Relaxed structures from a DFT study of interstitial F at the C core of the basal 90° Shockley partial in SiC (P63mc)

They can include metastable forms and reference structures, such as a clean host or a free molecule. Learned potentials proposed many of the starting structures, and made any amorphous part.

The host after the guest has left (448 C and 448 Si atoms), relaxed in r2SCAN:
896
Lattice="19.5304 -20.1947 -1.4829 17.7455 20.1947 1.5496 0 0 12.3107" pbc="T T T"
C 6.974 -3.009 -0.072
Si 5.297 -2.261 -0.062
C 19.095 -17.971 -0.011
Si 20.892 -17.344 -0.001
C 15.688 -15.426 -0.008
C 20.979 -15.45 0.013
Si 17.461 -14.803 0.003
Si 22.77 -14.821 0.025
C 17.499 -12.909 0.019
C 22.812 -12.916 0.039
Si 15.736 -12.278 0.015
Si 21.04 -12.285 0.032
C 10.428 -10.416 0.015
C 15.737 -10.399 0.028
C 21.052 -10.39 0.043
Si 13.964 -9.781 0.024
Si 19.273 -9.761 0.039
C 8.648 -7.948 -0.003
C 13.945 -7.903 0.035
Si 10.417 -7.345 0.017
Si 15.7 -7.262 0.045
C 10.405 -5.487 0.026
C 31.812 -5.317 0.03
Si 6.921 -4.868 -0.032
Si 28.18 -4.575 0.036
C 33.734 -2.813 0.002
C 28.17 -2.601 0.001
Si 31.966 -2.151 -0.017
Si 26.386 -12.306 0.058
C 26.399 -10.39 0.058
Si 24.619 -9.744 0.054
C 19.253 -7.865 0.052
C 24.617 -7.828 0.064
C 29.973 -7.824 0.052
Si 21.024 -7.23 0.06
Si 26.4 -7.176 0.066
C 15.649 -5.378 0.062
C 20.972 -5.339 0.077
C 26.385 -5.255 0.078
Si 12.138 -4.815 0.053
Si 17.396 -4.729 0.072
Si 22.741 -4.693 0.088
C 12.076 -2.93 0.083
C 17.28 -2.836 0.091
C 22.625 -2.799 0.116
Si 10.31 -2.382 0.1
Si 15.482 -2.221 0.089
Si 20.799 -2.187 0.105
Si 26.227 -2.075 0.128
C 15.236 -0.337 0.106
C 20.581 -0.304 0.123
Si 13.39 0.268 0.129
Si 18.776 0.322 0.106
Si 24.05 0.37 0.186
C 9.834 -0.554 0.334
C 25.843 -0.22 0.295
C 8.259 -0.552 1.008
C 29.62 -0.195 1.304
Si 7.875 -2.386 1.417
Si 31.409 0.385 1.43
Si 18.24 -17.333 1.527
C 18.325 -15.441 1.541
Si 14.832 -14.778 1.533
Si 13.091 -12.273 1.548
Si 7.768 -7.352 1.533
C 7.781 -5.497 1.515
C 4.418 -2.885 1.482
C 30.998 -2.759 1.534
Si 2.696 -2.215 1.483
Si 34.665 -2.187 1.538
Si 29.208 -2.051 1.501
C 2.885 -0.318 1.469
C 34.871 -0.293 1.505
Si 4.692 0.301 1.451
Si 36.671 0.332 1.529
C 4.913 2.194 1.484
C 31.584 2.274 1.503
Si 6.754 2.799 1.494
Si 33.358 2.88 1.521
Si 28.165 3.02 1.524
C 6.805 4.701 1.526
C 28.178 4.868 1.539
Si 29.948 5.45 1.539
C 12.206 9.777 1.548
Si 10.429 10.439 1.544
Si 15.775 10.405 1.549
C 15.798 12.308 1.532
C 21.096 12.279 1.537
Si 17.582 12.929 1.531
Si 22.867 12.881 1.537
Si 12.242 12.974 1.529
C 17.64 14.822 1.514
C 22.898 14.753 1.52
Si 19.43 15.449 1.513
Si 14.098 15.484 1.509
C 19.544 17.346 1.494
Si 17.801 17.994 1.49
C 23.651 -15.466 1.564
Si 20.107 -14.811 1.552
C 14.856 -12.895 1.55
C 20.15 -12.912 1.567
C 25.485 -12.937 1.593
Si 18.382 -12.284 1.562
Si 23.71 -12.29 1.582
C 13.087 -10.407 1.559
C 18.389 -10.395 1.574
C 23.725 -10.386 1.589
Si 11.313 -9.804 1.554
Si 16.615 -9.767 1.57
Si 21.942 -9.753 1.585
Si 27.292 -9.744 1.598
C 11.301 -7.94 1.556
C 16.592 -7.878 1.582
C 21.93 -7.85 1.597
C 27.297 -7.816 1.602
Si 13.056 -7.299 1.572
Si 18.355 -7.244 1.591
Si 23.708 -7.208 1.605
Si 29.08 -7.17 1.59
C 13.021 -5.426 1.588
C 18.3 -5.357 1.607
C 23.668 -5.31 1.622
C 29.093 -5.235 1.577
Si 9.541 -4.907 1.573
Si 14.755 -4.755 1.602
Si 20.058 -4.714 1.618
Si 30.924 -4.66 1.566
Si 25.448 -4.645 1.627
C 9.553 -3.072 1.615
C 14.652 -2.862 1.625
C 19.939 -2.821 1.638
Si 12.865 -2.265 1.633
Si 18.131 -2.203 1.629
C 17.921 -0.317 1.639
Si 16.102 0.306 1.637
C 10.495 2.087 1.618
C 15.936 2.199 1.618
C 21.251 2.229 1.632
C 26.43 2.39 1.634
Si 12.295 2.765 1.614
Si 17.7 2.835 1.618
Si 22.988 2.877 1.636
C 12.233 4.668 1.587
C 17.614 4.724 1.597
C 22.922 4.761 1.603
Si 8.62 5.291 1.562
Si 14.017 5.328 1.588
Si 19.379 5.364 1.597
Si 24.664 5.431 1.591
C 8.634 7.224 1.555
C 13.99 7.237 1.571
C 19.339 7.256 1.577
C 24.643 7.301 1.572
C 29.953 7.319 1.556
Si 12.202 7.862 1.563
Si 17.558 7.877 1.572
Si 22.869 7.894 1.574
Si 28.18 7.921 1.558
C 17.55 9.769 1.554
C 22.856 9.767 1.559
Si 21.087 10.394 1.554
Si 26.398 10.382 1.559
C 25.354 -2.745 1.663
Si 23.491 -2.156 1.66
C 12.554 -0.384 1.699
C 23.223 -0.279 1.71
Si 21.424 0.338 1.665
Si 10.672 0.188 1.796
Si 26.624 0.544 1.877
Si 7.476 0.218 2.754
Si 28.831 0.548 2.807
C 5.607 -0.357 2.929
Si 6.937 -4.849 3.039
C 7.015 -2.972 2.987
Si 5.331 -2.253 2.998
C 32.233 -0.264 2.985
Si 2.057 0.322 3.012
Si 34.031 0.348 3.037
C 7.677 2.112 3.002
C 2.231 2.215 3.021
C 29.007 2.394 3.042
Si 4.045 2.832 3.026
Si 30.766 2.942 3.048
C 16.891 17.361 3.033
C 19.098 -17.97 3.066
Si 20.896 -17.344 3.076
C 15.687 -15.425 3.07
C 20.98 -15.45 3.09
Si 17.46 -14.802 3.081
Si 22.773 -14.825 3.102
C 17.498 -12.909 3.097
C 22.813 -12.919 3.116
Si 15.736 -12.278 3.092
Si 21.04 -12.286 3.109
Si 26.388 -12.311 3.134
C 10.43 -10.416 3.091
C 15.737 -10.399 3.105
C 21.052 -10.39 3.12
C 26.4 -10.393 3.135
Si 13.964 -9.783 3.1
Si 19.273 -9.761 3.116
Si 24.62 -9.745 3.131
C 8.65 -7.953 3.076
C 13.945 -7.905 3.108
C 19.253 -7.865 3.129
C 24.617 -7.829 3.142
C 29.973 -7.824 3.13
Si 10.422 -7.358 3.096
Si 15.7 -7.263 3.121
Si 21.025 -7.231 3.138
Si 26.4 -7.176 3.144
C 10.415 -5.508 3.108
C 15.651 -5.38 3.136
C 31.812 -5.317 3.108
Si 12.145 -4.825 3.131
Si 17.398 -4.73 3.147
Si 28.18 -4.575 3.114
C 33.733 -2.813 3.081
C 28.17 -2.601 3.079
Si 31.965 -2.151 3.061
C 34.201 2.238 3.06
Si 9.542 2.69 3.127
C 9.526 4.626 3.113
C 14.935 4.708 3.131
C 20.276 4.737 3.141
C 25.545 4.832 3.131
C 30.811 4.816 3.074
Si 5.924 5.344 3.064
Si 11.319 5.295 3.12
Si 16.71 5.352 3.132
Si 22.031 5.382 3.138
Si 27.3 5.466 3.088
C 11.31 7.219 3.104
C 16.671 7.25 3.113
C 21.996 7.267 3.116
C 27.295 7.326 3.095
Si 9.53 7.867 3.094
Si 14.884 7.871 3.107
Si 20.22 7.882 3.113
Si 25.52 7.913 3.107
C 9.537 9.79 3.084
C 14.882 9.771 3.09
C 20.207 9.766 3.097
C 25.512 9.774 3.099
Si 13.104 10.416 3.085
Si 18.437 10.402 3.091
Si 23.738 10.385 3.096
C 13.126 12.328 3.07
C 18.455 12.297 3.073
C 23.74 12.258 3.08
Si 14.919 12.943 3.068
Si 20.232 12.915 3.073
C 14.974 14.839 3.051
C 20.283 14.803 3.056
Si 22.062 15.416 3.054
Si 16.776 15.464 3.051
C 20.972 -5.34 3.154
C 26.385 -5.255 3.156
Si 22.741 -4.693 3.165
C 12.091 -2.94 3.165
C 17.287 -2.838 3.165
C 22.625 -2.799 3.193
Si 10.326 -2.41 3.183
Si 15.492 -2.222 3.162
Si 20.799 -2.188 3.18
Si 26.227 -2.075 3.206
C 15.263 -0.337 3.181
C 20.582 -0.304 3.196
Si 13.434 0.272 3.207
Si 18.778 0.322 3.176
C 13.245 2.166 3.159
C 18.608 2.214 3.16
C 23.867 2.26 3.182
Si 15.02 2.815 3.153
Si 20.359 2.851 3.164
Si 25.57 2.97 3.17
Si 24.049 0.369 3.264
C 25.843 -0.22 3.373
C 9.902 -0.576 3.453
C 8.32 -0.553 4.177
C 29.618 -0.195 4.382
Si 7.907 -2.388 4.508
C 2.945 -0.318 4.537
Si 4.784 0.292 4.512
Si 31.408 0.385 4.508
Si 18.24 -17.332 4.602
C 23.657 -15.472 4.637
C 18.325 -15.441 4.618
Si 14.832 -14.778 4.611
Si 20.107 -14.811 4.628
C 14.857 -12.896 4.628
C 20.15 -12.912 4.644
Si 13.092 -12.274 4.625
Si 18.382 -12.284 4.639
C 13.089 -10.409 4.636
Si 11.315 -9.81 4.632
Si 16.615 -9.768 4.647
C 11.306 -7.95 4.635
Si 7.769 -7.352 4.609
Si 13.06 -7.307 4.648
C 7.784 -5.495 4.59
Si 30.924 -4.66 4.644
C 4.445 -2.871 4.554
C 30.997 -2.759 4.612
Si 2.718 -2.213 4.557
Si 34.666 -2.186 4.616
Si 29.208 -2.051 4.579
C 34.875 -0.292 4.583
Si 36.677 0.333 4.606
C 4.941 2.183 4.556
C 31.583 2.274 4.58
Si 6.781 2.764 4.561
Si 33.356 2.881 4.599
Si 28.165 3.02 4.602
C 6.821 4.675 4.596
C 28.178 4.868 4.616
Si 8.628 5.287 4.639
Si 29.948 5.45 4.617
C 8.635 7.221 4.632
C 13.992 7.239 4.648
C 24.643 7.301 4.65
C 29.954 7.319 4.634
Si 12.204 7.864 4.641
Si 17.559 7.879 4.65
Si 28.18 7.921 4.634
C 12.207 9.778 4.626
C 17.55 9.77 4.633
C 22.857 9.766 4.637
Si 10.43 10.439 4.621
Si 15.776 10.406 4.626
Si 21.089 10.396 4.632
Si 26.398 10.379 4.637
C 15.799 12.308 4.61
C 21.1 12.283 4.615
Si 17.583 12.93 4.609
Si 22.873 12.887 4.615
Si 12.242 12.974 4.607
C 17.642 14.823 4.593
C 22.91 14.764 4.597
Si 14.098 15.484 4.587
Si 19.432 15.45 4.593
C 19.548 17.347 4.577
Si 17.805 17.995 4.571
C 17.995 19.891 4.555
C 25.487 -12.944 4.665
Si 23.712 -12.294 4.657
C 18.389 -10.395 4.651
C 23.726 -10.388 4.666
Si 21.943 -9.754 4.663
Si 27.292 -9.744 4.675
C 16.591 -7.879 4.659
C 21.93 -7.85 4.675
C 27.297 -7.816 4.68
Si 18.355 -7.245 4.668
Si 23.708 -7.209 4.682
Si 29.08 -7.17 4.668
C 13.032 -5.437 4.662
C 18.301 -5.358 4.684
C 23.667 -5.31 4.699
C 29.093 -5.235 4.655
Si 9.55 -4.926 4.651
Si 14.764 -4.76 4.678
Si 20.059 -4.715 4.695
Si 25.447 -4.645 4.705
C 9.574 -3.097 4.697
C 14.674 -2.868 4.699
C 19.943 -2.823 4.715
C 25.353 -2.745 4.741
Si 12.895 -2.273 4.706
Si 18.138 -2.204 4.705
Si 23.49 -2.157 4.737
C 17.938 -0.319 4.713
Si 16.133 0.307 4.708
Si 21.421 0.338 4.743
C 10.518 2.075 4.697
C 15.945 2.2 4.694
C 21.25 2.229 4.709
C 26.43 2.389 4.711
Si 12.311 2.767 4.692
Si 17.705 2.837 4.695
Si 22.987 2.876 4.714
C 12.239 4.671 4.665
C 17.617 4.726 4.675
C 22.921 4.761 4.681
Si 14.022 5.331 4.666
Si 19.381 5.365 4.675
Si 24.664 5.431 4.668
C 19.34 7.257 4.655
Si 22.869 7.894 4.652
C 12.619 -0.387 4.771
C 23.221 -0.279 4.788
Si 10.757 0.166 4.877
Si 26.623 0.544 4.956
Si 7.559 0.22 5.9
Si 28.83 0.548 5.885
C 5.677 -0.36 6.038
C 19.099 -17.97 6.139
Si 20.897 -17.344 6.147
C 15.687 -15.426 6.148
Si 6.944 -4.854 6.117
C 7.03 -2.976 6.065
Si 5.351 -2.252 6.084
Si 31.965 -2.15 6.138
C 32.233 -0.264 6.061
Si 2.084 0.321 6.079
Si 34.03 0.349 6.112
C 7.702 2.108 6.102
C 2.241 2.213 6.093
C 34.201 2.239 6.137
C 29.007 2.394 6.12
Si 4.058 2.824 6.099
Si 30.765 2.943 6.126
Si 5.931 5.331 6.136
C 13.126 12.328 6.148
Si 14.919 12.943 6.146
C 14.975 14.84 6.129
C 20.292 14.808 6.133
Si 22.074 15.425 6.13
Si 16.777 15.464 6.129
C 16.891 17.362 6.111
C 20.981 -15.45 6.165
Si 17.461 -14.802 6.158
Si 22.774 -14.825 6.174
C 17.499 -12.909 6.174
C 22.813 -12.92 6.191
Si 15.736 -12.279 6.17
Si 21.041 -12.286 6.186
Si 26.388 -12.31 6.207
C 10.43 -10.417 6.17
C 15.738 -10.4 6.183
C 21.052 -10.39 6.198
C 26.4 -10.393 6.211
Si 13.965 -9.784 6.179
Si 19.273 -9.761 6.194
Si 24.62 -9.745 6.208
C 8.651 -7.954 6.152
C 13.946 -7.907 6.189
C 19.252 -7.865 6.207
C 24.617 -7.829 6.219
C 29.973 -7.824 6.207
Si 10.426 -7.366 6.174
Si 15.701 -7.265 6.199
Si 21.024 -7.231 6.215
Si 26.4 -7.176 6.221
C 10.427 -5.521 6.185
C 15.655 -5.383 6.215
C 20.972 -5.34 6.232
C 26.384 -5.255 6.234
C 31.812 -5.317 6.185
Si 12.163 -4.843 6.207
Si 17.402 -4.732 6.225
Si 22.741 -4.693 6.243
Si 28.18 -4.575 6.191
C 12.136 -2.97 6.236
C 17.297 -2.841 6.243
C 33.732 -2.813 6.158
C 28.169 -2.601 6.157
Si 10.386 -2.454 6.245
Si 15.509 -2.226 6.239
C 15.309 -0.339 6.25
C 13.262 2.169 6.236
C 18.607 2.213 6.24
Si 9.567 2.693 6.204
Si 15.03 2.821 6.231
Si 20.358 2.85 6.243
Si 25.569 2.97 6.248
C 9.533 4.627 6.189
C 14.94 4.711 6.21
C 20.276 4.737 6.219
C 25.545 4.832 6.209
C 30.811 4.816 6.152
Si 11.323 5.299 6.197
Si 16.713 5.354 6.209
Si 22.031 5.381 6.216
Si 27.3 5.466 6.165
C 11.311 7.222 6.181
C 16.673 7.252 6.191
C 21.996 7.267 6.194
C 27.295 7.327 6.173
Si 9.53 7.867 6.171
Si 14.886 7.873 6.185
Si 20.22 7.883 6.191
Si 25.52 7.912 6.185
C 9.537 9.79 6.161
C 14.882 9.772 6.168
C 20.208 9.767 6.174
C 25.511 9.772 6.177
Si 13.105 10.416 6.163
Si 18.438 10.403 6.168
Si 23.738 10.385 6.174
C 18.458 12.299 6.151
C 23.741 12.259 6.158
Si 20.235 12.919 6.15
C 22.625 -2.799 6.271
Si 20.799 -2.188 6.259
Si 26.226 -2.075 6.284
C 20.581 -0.305 6.277
Si 13.508 0.276 6.263
Si 18.777 0.321 6.259
Si 24.048 0.369 6.342
C 23.867 2.26 6.26
C 10.063 -0.628 6.479
C 25.841 -0.22 6.451
C 8.62 -0.601 7.194
C 29.619 -0.195 7.46
C 4.442 -2.869 7.628
Si 7.935 -2.424 7.588
Si 2.716 -2.212 7.63
C 2.951 -0.317 7.613
Si 4.798 0.294 7.607
Si 31.408 0.385 7.585
C 4.94 2.182 7.636
C 19.556 17.35 7.647
Si 17.811 17.995 7.644
C 18.011 19.891 7.625
Si 18.241 -17.334 7.678
C 23.653 -15.466 7.712
C 18.326 -15.442 7.695
Si 14.832 -14.778 7.689
Si 20.108 -14.812 7.705
C 14.857 -12.896 7.706
C 20.151 -12.913 7.721
C 25.485 -12.935 7.739
Si 13.092 -12.274 7.704
Si 18.383 -12.284 7.717
Si 23.71 -12.29 7.733
C 13.089 -10.408 7.715
C 18.389 -10.395 7.729
C 23.724 -10.385 7.744
Si 11.314 -9.809 7.713
Si 16.615 -9.768 7.726
Si 21.942 -9.753 7.74
C 11.305 -7.947 7.72
C 16.591 -7.879 7.738
Si 7.769 -7.355 7.687
Si 13.061 -7.309 7.731
Si 18.355 -7.245 7.747
Si 29.08 -7.17 7.745
C 7.787 -5.5 7.668
C 13.035 -5.441 7.747
C 29.093 -5.235 7.732
Si 9.558 -4.94 7.725
Si 30.924 -4.66 7.721
C 30.997 -2.759 7.689
Si 34.667 -2.186 7.69
Si 29.208 -2.051 7.657
C 34.875 -0.292 7.655
Si 36.678 0.333 7.674
C 31.583 2.274 7.658
Si 6.778 2.753 7.661
Si 33.357 2.881 7.676
Si 28.165 3.02 7.679
C 6.82 4.675 7.672
C 12.245 4.68 7.742
C 28.178 4.868 7.694
Si 8.625 5.287 7.714
Si 14.026 5.335 7.744
Si 24.664 5.431 7.746
Si 29.948 5.45 7.695
C 8.635 7.221 7.708
C 13.994 7.241 7.726
C 19.34 7.257 7.733
C 24.643 7.301 7.728
C 29.954 7.319 7.712
Si 12.205 7.864 7.719
Si 17.559 7.879 7.728
Si 22.869 7.894 7.73
Si 28.18 7.92 7.713
C 12.207 9.778 7.704
C 17.551 9.77 7.71
C 22.857 9.766 7.715
Si 10.43 10.439 7.699
Si 15.776 10.406 7.705
Si 21.089 10.397 7.71
Si 26.398 10.378 7.714
C 15.8 12.309 7.687
C 21.102 12.284 7.692
Si 17.585 12.931 7.686
Si 22.874 12.888 7.693
Si 12.242 12.974 7.685
C 17.645 14.824 7.67
C 22.914 14.767 7.675
Si 14.098 15.484 7.664
Si 19.436 15.452 7.668
Si 27.291 -9.744 7.752
C 21.929 -7.85 7.753
C 27.296 -7.817 7.757
Si 23.708 -7.208 7.76
C 18.301 -5.358 7.764
C 23.667 -5.31 7.777
Si 14.769 -4.764 7.757
Si 20.059 -4.715 7.774
Si 25.447 -4.645 7.783
C 9.597 -3.121 7.757
C 14.689 -2.873 7.778
C 19.942 -2.823 7.796
C 25.353 -2.745 7.819
Si 12.919 -2.282 7.776
Si 18.137 -2.205 7.788
Si 23.49 -2.157 7.816
C 12.73 -0.389 7.81
C 17.933 -0.319 7.801
Si 10.957 0.196 7.85
Si 16.124 0.305 7.801
Si 21.421 0.338 7.823
C 10.538 2.082 7.764
C 15.941 2.199 7.778
C 21.25 2.229 7.788
C 26.43 2.389 7.789
Si 12.32 2.783 7.768
Si 17.704 2.836 7.776
Si 22.987 2.876 7.792
C 17.616 4.725 7.754
C 22.921 4.761 7.759
Si 19.38 5.364 7.753
C 23.221 -0.279 7.866
Si 26.623 0.544 8.033
C 8.711 -0.402 8.677
Si 28.831 0.548 8.963
C 7.007 -2.98 9.124
C 32.234 -0.264 9.138
Si 2.058 0.322 9.145
C 19.097 -17.971 9.217
Si 20.894 -17.345 9.226
C 20.981 -15.45 9.243
C 15.688 -15.426 9.225
Si 17.462 -14.803 9.236
Si 15.737 -12.279 9.248
C 10.429 -10.416 9.249
C 8.65 -7.951 9.232
Si 6.933 -4.855 9.19
C 33.734 -2.812 9.234
C 28.17 -2.601 9.235
Si 5.326 -2.253 9.169
Si 31.966 -2.15 9.215
C 5.573 -0.36 9.183
Si 34.032 0.348 9.188
C 2.233 2.214 9.167
C 7.637 2.174 9.232
C 34.202 2.238 9.214
C 29.007 2.394 9.197
Si 4.047 2.83 9.175
Si 30.766 2.942 9.203
C 30.811 4.815 9.229
Si 5.926 5.346 9.207
Si 27.3 5.466 9.243
Si 9.53 7.868 9.247
C 9.537 9.791 9.238
C 14.882 9.771 9.246
Si 13.104 10.416 9.241
Si 18.438 10.403 9.246
C 13.126 12.328 9.226
C 18.458 12.299 9.228
C 23.741 12.259 9.235
Si 14.919 12.943 9.223
Si 20.235 12.919 9.228
C 14.975 14.84 9.206
C 20.291 14.808 9.21
Si 22.073 15.425 9.207
Si 16.777 15.464 9.204
C 16.892 17.362 9.184
Si 22.773 -14.822 9.253
C 17.499 -12.91 9.252
C 22.814 -12.917 9.269
Si 21.041 -12.285 9.264
Si 26.386 -12.309 9.286
C 15.738 -10.4 9.261
C 21.052 -10.39 9.276
C 26.399 -10.392 9.289
Si 13.965 -9.783 9.258
Si 19.273 -9.761 9.272
Si 24.619 -9.744 9.286
C 13.945 -7.906 9.271
C 19.252 -7.865 9.285
C 24.616 -7.828 9.297
C 29.973 -7.824 9.285
Si 10.422 -7.356 9.26
Si 15.701 -7.264 9.28
Si 21.024 -7.231 9.293
Si 26.4 -7.176 9.299
C 10.418 -5.504 9.275
C 15.653 -5.381 9.298
C 20.972 -5.339 9.311
C 26.385 -5.255 9.311
C 31.812 -5.317 9.263
Si 12.156 -4.832 9.283
Si 17.4 -4.731 9.306
Si 22.741 -4.693 9.321
Si 28.18 -4.575 9.269
C 12.12 -2.956 9.306
C 17.29 -2.839 9.326
C 22.625 -2.799 9.349
Si 10.369 -2.419 9.286
Si 15.498 -2.225 9.327
Si 20.798 -2.188 9.339
C 10.063 -0.549 9.296
Si 18.776 0.321 9.341
C 13.245 2.165 9.321
C 18.607 2.213 9.319
C 23.867 2.26 9.337
Si 9.529 2.687 9.278
Si 15.021 2.815 9.314
Si 20.358 2.85 9.322
Si 25.57 2.97 9.325
C 9.525 4.626 9.262
C 14.936 4.707 9.288
C 20.276 4.737 9.297
C 25.545 4.832 9.287
Si 11.317 5.296 9.274
Si 16.71 5.352 9.288
Si 22.031 5.381 9.294
C 11.31 7.22 9.258
C 16.671 7.25 9.269
C 21.996 7.267 9.272
C 27.295 7.326 9.251
Si 14.884 7.871 9.263
Si 20.22 7.883 9.269
Si 25.52 7.912 9.263
C 20.208 9.767 9.251
C 25.512 9.773 9.256
Si 23.738 10.385 9.251
Si 26.227 -2.075 9.361
C 15.277 -0.339 9.353
C 20.581 -0.305 9.357
Si 13.456 0.272 9.375
Si 24.048 0.369 9.42
C 25.842 -0.22 9.528
Si 7.327 0.302 9.612
C 29.62 -0.195 10.537
C 7.78 -5.484 10.746
C 4.424 -2.884 10.707
Si 7.821 -2.394 10.69
Si 2.697 -2.218 10.709
Si 29.209 -2.051 10.734
C 2.869 -0.319 10.693
C 34.873 -0.293 10.733
Si 4.661 0.298 10.694
Si 31.41 0.385 10.663
C 4.909 2.197 10.721
C 31.584 2.274 10.735
Si 6.744 2.844 10.747
C 17.643 14.823 10.746
Si 14.098 15.484 10.741
Si 19.433 15.451 10.744
C 19.55 17.348 10.721
Si 17.806 17.994 10.718
C 17.996 19.891 10.694
Si 18.241 -17.334 10.758
C 23.648 -15.459 10.795
C 18.326 -15.443 10.774
Si 14.832 -14.778 10.766
Si 20.108 -14.812 10.784
C 14.857 -12.896 10.784
C 20.151 -12.913 10.799
C 25.482 -12.926 10.826
Si 13.091 -12.274 10.781
Si 18.383 -12.284 10.794
Si 23.708 -12.286 10.814
C 13.088 -10.407 10.793
C 18.389 -10.395 10.807
C 23.723 -10.383 10.822
Si 11.314 -9.807 10.79
Si 16.615 -9.768 10.804
Si 21.941 -9.752 10.818
Si 27.291 -9.744 10.831
C 11.304 -7.944 10.797
C 16.592 -7.878 10.817
C 21.929 -7.849 10.831
C 27.296 -7.816 10.835
Si 7.77 -7.345 10.764
Si 13.058 -7.302 10.809
Si 18.355 -7.245 10.825
Si 23.708 -7.208 10.838
Si 29.08 -7.17 10.823
C 13.024 -5.429 10.828
C 18.3 -5.357 10.843
C 29.093 -5.235 10.81
Si 9.537 -4.879 10.798
Si 14.757 -4.756 10.837
Si 30.924 -4.66 10.799
C 9.546 -3.007 10.823
C 30.998 -2.759 10.767
Si 34.666 -2.187 10.768
Si 36.674 0.332 10.753
C 10.474 2.08 10.844
Si 12.287 2.759 10.846
Si 33.358 2.88 10.754
Si 28.166 3.02 10.757
C 6.8 4.728 10.762
C 12.229 4.665 10.82
C 17.615 4.724 10.832
C 22.922 4.761 10.837
C 28.178 4.868 10.772
Si 8.622 5.295 10.792
Si 14.016 5.326 10.822
Si 19.379 5.364 10.831
Si 24.664 5.431 10.824
Si 29.948 5.45 10.772
C 8.635 7.226 10.786
C 13.989 7.235 10.803
C 19.339 7.257 10.81
C 24.643 7.301 10.806
C 29.954 7.319 10.79
Si 12.202 7.863 10.796
Si 17.558 7.878 10.805
Si 22.869 7.894 10.808
Si 28.18 7.921 10.791
C 12.206 9.777 10.781
C 17.55 9.769 10.788
C 22.857 9.767 10.793
Si 10.429 10.439 10.776
Si 15.776 10.406 10.782
Si 21.089 10.396 10.788
Si 26.398 10.38 10.793
C 15.799 12.308 10.765
C 21.099 12.282 10.77
Si 17.583 12.93 10.764
Si 22.871 12.886 10.77
Si 12.242 12.974 10.762
C 22.907 14.762 10.752
C 23.668 -5.309 10.855
Si 20.058 -4.715 10.853
Si 25.447 -4.645 10.861
C 14.656 -2.863 10.859
C 19.94 -2.822 10.874
C 25.354 -2.745 10.897
Si 12.867 -2.27 10.862
Si 18.133 -2.203 10.868
Si 23.49 -2.156 10.893
C 12.528 -0.392 10.907
C 17.927 -0.318 10.881
C 23.222 -0.279 10.944
Si 10.617 0.177 10.95
Si 16.113 0.306 10.884
Si 21.422 0.338 10.901
C 15.939 2.199 10.857
C 21.25 2.229 10.866
C 26.43 2.39 10.867
Si 17.702 2.836 10.854
Si 22.988 2.877 10.869
Si 26.624 0.544 11.11
Si 7.258 0.273 12.01
Si 28.832 0.548 12.04
C 5.477 -0.365 12.22
C 32.235 -0.264 12.217
Si 2.036 0.322 12.241
Si 34.032 0.348 12.267
C 2.223 2.214 12.252
C 7.632 2.163 12.274
C 34.202 2.238 12.292
C 29.007 2.394 12.275
Si 4.034 2.838 12.26
Si 30.766 2.942 12.281
C 9.518 4.627 12.344
C 30.811 4.815 12.307
Si 5.917 5.361 12.3
Si 27.3 5.466 12.321
C 11.308 7.218 12.336
C 16.669 7.249 12.346
C 21.996 7.267 12.35
C 27.295 7.326 12.328
Si 9.529 7.868 12.326
Si 14.883 7.869 12.34
Si 20.219 7.882 12.346
Si 25.52 7.913 12.341
C 9.536 9.791 12.317
C 14.881 9.77 12.323
C 20.207 9.765 12.329
C 25.512 9.773 12.333
Si 13.104 10.415 12.318
Si 18.437 10.401 12.324
Si 23.739 10.387 12.329
C 13.126 12.327 12.303
C 18.456 12.297 12.306
C 23.742 12.261 12.313
Si 14.919 12.943 12.301
Si 20.232 12.916 12.305
C 14.974 14.84 12.284
C 20.284 14.804 12.288
Si 22.064 15.416 12.286
Si 16.776 15.464 12.282
C 16.891 17.362 12.262
C 13.231 2.162 12.392
C 18.607 2.214 12.396
C 23.868 2.26 12.415
Si 9.51 2.689 12.363
Si 15.012 2.811 12.387
Si 20.358 2.851 12.399
Si 25.57 2.97 12.403
C 14.931 4.704 12.365
C 20.276 4.737 12.374
C 25.546 4.832 12.364
Si 11.313 5.293 12.353
Si 16.707 5.35 12.365
Si 22.031 5.381 12.371
C 17.982 19.89 13.783
